Relaxed crystal structures

VN (P63/mmc), relaxed in r2SCAN:
{"group": "P6_3/mmc", "cell": {"a": 2.796, "c": 5.212}, "sites": [["V", "2a", 0, 0, 0], ["N", "2c", "1/3", "2/3", 0.25]]}

VN (P63/mmc), no spin, relaxed in r2SCAN:
{"group": "P6_3/mmc", "cell": {"a": 2.744, "c": 5.262}, "sites": [["V", "2a", 0, 0, 0], ["N", "2c", "1/3", "2/3", 0.25]]}

V5ReN4 (P-6m2), relaxed in r2SCAN:
{"group": "P-6m2", "cell": {"a": 2.725, "c": 15.064}, "sites": [["Re", "1e", "2/3", "1/3", 0], ["V", "2g", 0, 0, 0.1518], ["V", "2g", 0, 0, 0.3252], ["V", "1b", 0, 0, 0.5], ["N", "2h", "1/3", "2/3", 0.2362], ["N", "2h", "1/3", "2/3", 0.4123]]}
